Relaxed structures from a DFT study of anatase TiO2; (112) film at -2% biaxial strain

They can include metastable forms, forms that only their symmetry keeps from distorting, and reference structures, such as a clean host or a free molecule. Many lattices were held, and may come from another functional. Learned potentials proposed many of the starting structures, and made any amorphous part.

A crystal, started in the anatase structure (TiO2), relaxed in PBEsol while clamped as a (112) film:
{"group": "C2/c", "cell": {"a": 5.407, "b": 5.225, "c": 5.36, "beta": 118.21}, "sites": [["O", "8f", 0.2112, 0.1174, 0.167], ["Ti", "4e", 0, 0.1338, 0.75]]}

A crystal, started in the anatase structure (TiO2), relaxed in r2SCAN+rVV10 while clamped as a (112) film:
{"group": "C2/c", "cell": {"a": 5.413, "b": 5.232, "c": 5.352, "beta": 118.29}, "sites": [["O", "8f", 0.2111, 0.1182, 0.168], ["Ti", "4e", 0, 0.134, 0.75]]}

A crystal, started in the anatase structure (TiO2), relaxed in LDA while clamped as a (112) film:
{"group": "C2/c", "cell": {"a": 5.369, "b": 5.187, "c": 5.312, "beta": 118.22}, "sites": [["O", "8f", 0.2118, 0.117, 0.1678], ["Ti", "4e", 0, 0.1341, 0.75]]}
